Relaxed point defects in MgB7 (Imma)

Each is one defect in a periodic cell, named by the atoms that it adds and removes. Nearby atoms may have rearranged, and its site needn't be the most stable one. Unless it was free, the lattice is the bulk crystal's, which may come from another functional.

One interstitial O atom (B112Mg16O), relaxed in PBEsol with the lattice free:
129
Lattice="-5.9948 0 8.1582 5.92 0 8.1033 17.8723 10.4009 -0.0824" pbc="T T T"
B 11.92 6.927 0.134
B 7.43 4.382 0.331
B 1.421 0.783 0.473
B 2.962 1.469 0.93
B 10.99 5.873 1.275
B 16.944 9.674 1.263
Mg 4.466 2.587 2.011
B 2.981 0.852 2.628
B 8.935 4.347 2.581
B 15.818 9.674 2.649
B 9.856 5.873 2.692
Mg 11.917 7.819 2.927
B 5.957 3.727 3.08
B 1.511 0.803 3.699
B 7.464 4.384 3.653
B 14.883 8.653 3.795
B 2.97 3.466 4.247
B 8.945 3.461 4.181
B 2.975 1.723 4.253
B 13.425 9.609 4.337
B 16.369 9.563 4.33
B 7.453 6.005 4.391
B 10.393 6.011 4.384
B 13.411 6.003 4.368
B 19.375 9.58 4.35
B 17.863 8.906 4.917
B 11.903 6.659 4.953
B 11.911 8.978 4.965
Mg 5.976 2.701 5.123
B -2.002 0.649 5.317
B 7.994 4.531 5.346
B 9.848 4.525 5.337
B 2.038 0.66 5.385
B 3.888 0.666 5.396
B 3.892 4.529 5.375
B 14.892 9.555 5.404
B 8.919 6.049 5.453
Mg 10.411 7.801 6.042
Mg 13.383 7.811 6.035
Mg 16.355 7.801 6.028
B 11.891 6.05 6.641
B 17.844 9.539 6.6
B 5.933 6.049 6.672
B 11.874 9.555 6.667
B -0.951 0.666 6.784
B 0.898 0.66 6.795
B 5.004 4.525 6.789
B 6.858 4.531 6.78
B 10.959 4.529 6.751
B 4.938 0.649 6.863
Mg 2.968 2.583 7.013
Mg 8.876 2.701 7.002
B 8.911 6.666 7.145
B 14.863 6.659 7.117
B 14.856 8.978 7.105
B 7.399 6.005 7.735
B 10.416 6.005 7.709
B 13.356 6.003 7.702
B 13.341 9.609 7.734
B 16.369 9.598 7.672
B 19.306 9.58 7.666
B -0.038 1.723 7.928
B 5.906 3.461 7.944
B 5.829 1.709 8.05
B 17.833 8.671 8.225
B 11.885 6.916 8.265
B 11.884 8.653 8.276
B 10.408 4.383 8.444
B -1.521 0.813 8.483
B 1.426 0.803 8.482
B 4.407 0.766 8.528
B 4.448 4.394 8.478
B 7.387 4.384 8.473
B 2.926 1.46 9.043
B 8.895 3.727 9.045
B 2.943 3.723 9.053
Mg 14.849 7.819 9.144
Mg 8.909 7.783 9.191
B 18.755 9.724 9.348
B 6.85 5.867 9.428
B 10.952 5.857 9.4
B 12.807 5.858 9.392
B 12.794 9.703 9.438
B 16.904 9.734 9.367
B 5.917 4.347 9.545
B 11.877 4.337 9.502
B 5.89 0.815 9.608
B -0.044 0.852 9.552
Mg 1.454 2.595 10.143
Mg 4.428 2.592 10.142
Mg 7.403 2.595 10.141
B 2.966 0.815 10.676
B 8.895 4.337 10.727
B 19.893 9.703 10.735
B 7.965 5.858 10.836
B 9.82 5.857 10.828
B 13.922 5.867 10.801
B 13.931 9.724 10.826
B 15.783 9.734 10.807
Mg 11.863 7.783 11.038
B 5.93 1.46 11.241
B 5.914 3.723 11.23
B -0.025 1.469 11.251
B 1.516 0.783 11.708
B 4.45 0.766 11.755
B 4.408 4.393 11.805
B 7.421 4.382 11.795
B 10.363 4.383 11.784
B -1.538 0.813 11.856
B 14.847 6.927 11.936
B 14.854 8.671 11.949
B 8.886 6.916 11.964
B 3.027 1.709 12.233
B 10.356 6.005 12.519
B 16.317 9.598 12.502
B 11.86 6.666 13.084
B 2.165 0.682 13.29
Mg 5.889 2.583 13.27
B 7.956 4.526 13.484
B 8.88 6.05 13.588
B 14.842 9.539 13.574
O 1.431 1.498 14.221
Mg 13.346 7.789 14.166
B 6.82 4.526 14.903
B 0.697 0.682 15.152
B 14.824 8.906 15.257
B 10.379 6.011 15.845
B 16.317 9.563 15.844
B 5.887 3.466 16.037
